Relaxed structures: Fm-3m TiC(100) on C2/m TaSb2(20-1)

12 cells of TiC(100) on 4 of TaSb2(20-1), with [011] along [1-32]; the film is strained by −0.8% and −4.7% in the plane and +1.4% along its normal. The learned potential PET-MAD placed the film on the substrate, for up to three pairs of terminations. DFT then relaxed up to 6 Å on each side of the interface, with the rest of the substrate held and the rest of the film rigid, and the same atoms of each slab alone.

The interface (72 C, 48 Sb, 24 Ta and 72 Ti atoms), relaxed in r2SCAN+rVV10:
216
Lattice="-5.5078 7.2341 0 -9.1796 -7.2341 0 0 0 40.32" pbc="T T F"
Sb -12.857 -0.728 7.06
Sb -9.185 -0.728 7.06
Sb -5.513 -0.728 7.06
Sb -1.842 -0.728 7.06
Sb -9.184 -4.779 7.309
Sb -11.02 2.455 7.309
Sb -7.348 2.455 7.309
Sb -3.676 2.455 7.309
Ta -11.022 -2.673 8.175
Ta -7.35 -2.673 8.175
Ta -3.678 -2.673 8.175
Ta -5.514 4.561 8.175
Ta -9.183 -7.077 9.238
Ta -11.019 0.157 9.238
Ta -7.347 0.157 9.238
Ta -3.675 0.157 9.238
Sb -7.349 -4.996 9.784
Sb -9.185 2.238 9.784
Sb -5.513 2.238 9.784
Sb -1.841 2.238 9.784
Sb -12.854 -1.884 10.209
Sb -9.182 -1.884 10.209
Sb -5.51 -1.884 10.209
Sb -7.346 5.35 10.209
Sb -11.016 -0.027 12.152
Sb -7.344 -0.027 12.152
Sb -3.672 -0.027 12.152
Sb -5.508 7.207 12.152
Sb -11.016 -4.155 12.473
Sb -7.344 -4.155 12.473
Sb -9.18 3.079 12.473
Sb -5.508 3.079 12.473
Ta -12.851 -2.077 13.111
Ta -9.18 -2.077 13.111
Ta -5.508 -2.077 13.111
Ta -7.344 5.157 13.111
Ta -12.851 0.802 14.258
Ta -9.18 0.802 14.258
Ta -5.508 0.802 14.258
Ta -1.836 0.802 14.258
Sb -9.18 -4.354 14.895
Sb -11.016 2.88 14.895
Sb -7.344 2.88 14.895
Sb -3.672 2.88 14.895
Sb -11.016 -1.248 15.217
Sb -7.344 -1.248 15.217
Sb -3.672 -1.248 15.217
Sb -5.508 5.986 15.217
Sb -12.856 0.614 17.169
Sb -1.783 0.567 17.232
Sb -5.494 0.635 17.329
Sb -9.199 0.67 17.282
Sb -9.181 -3.511 17.522
Sb -5.533 -3.507 17.565
Sb -7.318 3.624 17.641
Sb -3.575 3.587 17.626
Ta -11.03 -1.448 18.097
Ta -5.419 5.673 18.131
Ta -7.386 -1.404 18.165
Ta -3.642 -1.45 18.214
Ta -9.143 -5.769 19.231
Ta -11.089 1.51 19.41
Ta -3.516 1.345 19.725
Ta -7.413 1.488 19.764
Sb -7.437 -3.666 19.976
Sb -10.894 -3.701 20.058
Sb -1.635 -0.764 20.08
Sb -5.562 -0.67 20.137
Sb -12.847 -0.593 20.06
Sb -5.378 3.459 20.139
Sb -9.261 3.622 20.113
Sb -9.332 -0.598 20.165
C -3.379 0.954 22.003
C -7.472 1.472 22.047
C -7.018 5.723 22.209
C -5.641 -0.961 22.31
C -11.586 2.043 22.252
C -9.324 3.913 22.319
C -10.218 -4.529 22.417
C -7.942 -2.725 22.374
C -12.067 -2.135 22.448
C -9.787 -0.346 22.393
C -13.925 0.315 22.404
Ti -1.27 0.649 22.45
Ti -5.417 1.2 22.401
Ti -9.557 1.752 22.439
C -5.191 3.334 22.387
Ti -7.25 3.597 22.417
Ti -8.181 -4.848 22.499
Ti -5.884 -3.078 22.478
Ti -10.008 -2.437 22.544
Ti -3.575 -1.215 22.465
Ti -7.712 -0.652 22.513
Ti -11.852 -0.015 22.534
Ti -3.121 3.045 22.472
Ti -4.924 5.432 22.514
C -5.864 -3.044 24.545
C -3.574 -1.21 24.502
C -5.414 1.187 24.509
C -9.534 1.786 24.532
C -7.254 3.596 24.522
C -8.159 -4.841 24.584
Ti -10.242 -4.541 24.64
Ti -7.93 -2.747 24.645
C -9.999 -2.431 24.604
Ti -12.067 -2.126 24.649
Ti -5.638 -0.918 24.613
C -7.699 -0.616 24.556
Ti -9.768 -0.323 24.646
C -11.838 -0.015 24.605
Ti -13.906 0.288 24.641
C -1.297 0.588 24.556
Ti -3.349 0.901 24.64
Ti -7.473 1.49 24.618
Ti -11.607 2.084 24.648
C -3.125 2.983 24.577
Ti -5.189 3.299 24.6
Ti -9.304 3.884 24.6
C -4.964 5.414 24.571
Ti -7.022 5.725 24.622
C -5.636 -0.925 26.746
C -3.353 0.883 26.743
C -7.474 1.488 26.741
C -9.311 3.901 26.747
C -7.024 5.706 26.746
Ti -8.169 -4.843 26.795
C -10.231 -4.543 26.775
Ti -5.865 -3.033 26.786
C -7.93 -2.732 26.769
Ti -10.001 -2.432 26.793
C -12.071 -2.133 26.776
Ti -3.577 -1.231 26.787
Ti -7.702 -0.622 26.787
C -9.767 -0.321 26.768
Ti -11.836 -0.019 26.796
C -13.908 0.284 26.771
Ti -1.281 0.582 26.787
Ti -5.413 1.187 26.78
Ti -9.539 1.79 26.786
C -11.6 2.09 26.76
Ti -3.122 2.997 26.785
C -5.189 3.295 26.757
Ti -7.246 3.597 26.771
Ti -4.955 5.402 26.785
C -8.164 -4.844 28.964
Ti -10.231 -4.542 28.95
C -5.869 -3.036 28.964
Ti -7.936 -2.734 28.95
C -10 -2.433 28.964
Ti -12.067 -2.131 28.95
C -3.575 -1.227 28.964
Ti -5.641 -0.925 28.95
C -7.705 -0.624 28.964
Ti -9.772 -0.322 28.95
C -11.836 -0.021 28.964
Ti -13.903 0.28 28.95
C -1.28 0.582 28.964
Ti -3.346 0.883 28.95
C -5.41 1.184 28.964
Ti -7.477 1.486 28.95
C -9.541 1.787 28.964
Ti -11.608 2.089 28.95
C -3.116 2.993 28.964
Ti -5.182 3.295 28.95
C -7.246 3.596 28.964
Ti -9.313 3.898 28.95
C -4.951 5.404 28.964
Ti -7.018 5.706 28.95
Ti -8.165 -4.843 31.119
C -10.231 -4.543 31.142
Ti -5.87 -3.035 31.119
C -7.936 -2.735 31.142
Ti -10 -2.432 31.119
C -12.067 -2.132 31.142
Ti -3.575 -1.226 31.119
C -5.641 -0.926 31.142
Ti -7.706 -0.623 31.119
C -9.772 -0.323 31.142
Ti -11.836 -0.021 31.119
C -13.903 0.279 31.142
Ti -1.28 0.582 31.119
C -3.346 0.882 31.142
Ti -5.411 1.185 31.119
C -7.477 1.485 31.142
Ti -9.541 1.788 31.119
C -11.608 2.088 31.142
Ti -3.116 2.994 31.119
C -5.182 3.294 31.142
Ti -7.247 3.596 31.119
C -9.313 3.896 31.142
Ti -4.952 5.405 31.119
C -7.018 5.705 31.142
Ti -10.23 -4.543 33.24
Ti -7.935 -2.735 33.24
Ti -12.066 -2.132 33.24
Ti -5.64 -0.926 33.24
Ti -9.771 -0.324 33.24
Ti -13.902 0.279 33.24
Ti -3.345 0.882 33.24
Ti -7.476 1.485 33.24
Ti -11.607 2.088 33.24
Ti -5.181 3.294 33.24
Ti -9.312 3.896 33.24
Ti -7.017 5.705 33.24
C -8.164 -4.844 33.352
C -5.87 -3.036 33.352
C -10 -2.433 33.352
C -3.575 -1.227 33.352
C -7.705 -0.624 33.352
C -11.836 -0.021 33.352
C -1.28 0.582 33.352
C -5.41 1.184 33.352
C -9.541 1.787 33.352
C -3.116 2.993 33.352
C -7.246 3.596 33.352
C -4.952 5.404 33.352

The strained slab of Fm-3m TiC(100) alone (72 C and 72 Ti atoms), relaxed in r2SCAN+rVV10:
144
Lattice="-5.5078 7.2341 0 -9.1796 -7.2341 0 0 0 24" pbc="T T F"
C -10.207 -4.597 6.479
C -7.913 -2.789 6.479
C -12.043 -2.186 6.479
C -5.618 -0.98 6.479
C -9.748 -0.377 6.479
C -13.879 0.225 6.479
C -3.323 0.828 6.479
C -7.454 1.431 6.479
C -11.584 2.034 6.479
C -5.159 3.24 6.479
C -9.29 3.843 6.479
C -6.995 5.651 6.479
Ti -8.142 -4.899 6.598
Ti -5.847 -3.091 6.598
Ti -9.978 -2.488 6.598
Ti -3.552 -1.282 6.598
Ti -7.683 -0.679 6.598
Ti -11.814 -0.076 6.598
Ti -1.257 0.527 6.598
Ti -5.388 1.129 6.598
Ti -9.519 1.732 6.598
Ti -3.093 2.938 6.598
Ti -7.224 3.541 6.598
Ti -4.929 5.349 6.598
C -8.142 -4.899 8.702
Ti -10.207 -4.597 8.745
C -5.847 -3.09 8.702
Ti -7.913 -2.789 8.745
C -9.978 -2.488 8.702
Ti -12.043 -2.186 8.745
C -3.552 -1.282 8.702
Ti -5.618 -0.98 8.745
C -7.683 -0.679 8.702
Ti -9.748 -0.378 8.745
C -11.814 -0.076 8.702
Ti -13.879 0.225 8.745
C -1.257 0.527 8.702
Ti -3.323 0.828 8.745
C -5.388 1.13 8.702
Ti -7.454 1.431 8.745
C -9.519 1.732 8.702
Ti -11.584 2.034 8.745
C -3.093 2.938 8.702
Ti -5.159 3.24 8.745
C -7.224 3.541 8.702
Ti -9.29 3.842 8.745
C -4.929 5.349 8.702
Ti -6.995 5.651 8.745
Ti -8.142 -4.899 10.913
C -10.207 -4.597 10.896
Ti -5.847 -3.09 10.913
C -7.913 -2.789 10.896
Ti -9.978 -2.488 10.913
C -12.043 -2.186 10.896
Ti -3.552 -1.282 10.913
C -5.618 -0.98 10.896
Ti -7.683 -0.679 10.913
C -9.748 -0.377 10.896
Ti -11.814 -0.076 10.913
C -13.879 0.225 10.896
Ti -1.257 0.527 10.913
C -3.323 0.828 10.896
Ti -5.388 1.13 10.912
C -7.453 1.431 10.896
Ti -9.519 1.732 10.913
C -11.584 2.034 10.896
Ti -3.093 2.938 10.913
C -5.159 3.24 10.896
Ti -7.224 3.541 10.913
C -9.29 3.842 10.896
Ti -4.929 5.349 10.913
C -6.995 5.651 10.896
C -8.141 -4.899 13.1
Ti -10.208 -4.597 13.087
C -5.846 -3.091 13.1
Ti -7.913 -2.789 13.087
C -9.977 -2.488 13.1
Ti -12.044 -2.186 13.087
C -3.551 -1.282 13.1
Ti -5.618 -0.98 13.087
C -7.682 -0.679 13.1
Ti -9.749 -0.377 13.087
C -11.813 -0.076 13.1
Ti -13.88 0.225 13.087
C -1.257 0.526 13.1
Ti -3.323 0.828 13.087
C -5.387 1.129 13.1
Ti -7.454 1.431 13.087
C -9.518 1.732 13.1
Ti -11.585 2.034 13.087
C -3.092 2.938 13.1
Ti -5.159 3.24 13.087
C -7.223 3.541 13.1
Ti -9.29 3.843 13.087
C -4.928 5.349 13.1
Ti -6.995 5.651 13.087
Ti -8.142 -4.898 15.256
C -10.208 -4.598 15.278
Ti -5.847 -3.09 15.256
C -7.913 -2.79 15.278
Ti -9.977 -2.487 15.256
C -12.044 -2.187 15.278
Ti -3.552 -1.281 15.256
C -5.618 -0.981 15.278
Ti -7.683 -0.678 15.256
C -9.749 -0.379 15.278
Ti -11.813 -0.076 15.256
C -13.88 0.224 15.278
Ti -1.257 0.527 15.256
C -3.323 0.827 15.278
Ti -5.388 1.13 15.256
C -7.454 1.43 15.278
Ti -9.518 1.733 15.256
C -11.585 2.033 15.278
Ti -3.093 2.939 15.256
C -5.159 3.239 15.278
Ti -7.224 3.541 15.256
C -9.29 3.841 15.278
Ti -4.929 5.35 15.256
C -6.995 5.65 15.278
Ti -10.207 -4.599 17.377
Ti -7.912 -2.79 17.377
Ti -12.043 -2.187 17.377
Ti -5.617 -0.981 17.377
Ti -9.748 -0.379 17.377
Ti -13.879 0.224 17.377
Ti -3.322 0.827 17.377
Ti -7.453 1.43 17.377
Ti -11.584 2.033 17.377
Ti -5.158 3.239 17.377
Ti -9.289 3.841 17.377
Ti -6.994 5.65 17.377
C -8.141 -4.899 17.489
C -5.846 -3.09 17.489
C -9.977 -2.488 17.489
C -3.552 -1.282 17.489
C -7.682 -0.679 17.489
C -11.813 -0.076 17.489
C -1.257 0.527 17.489
C -5.388 1.129 17.489
C -9.518 1.732 17.489
C -3.093 2.938 17.489
C -7.223 3.541 17.489
C -4.928 5.349 17.489
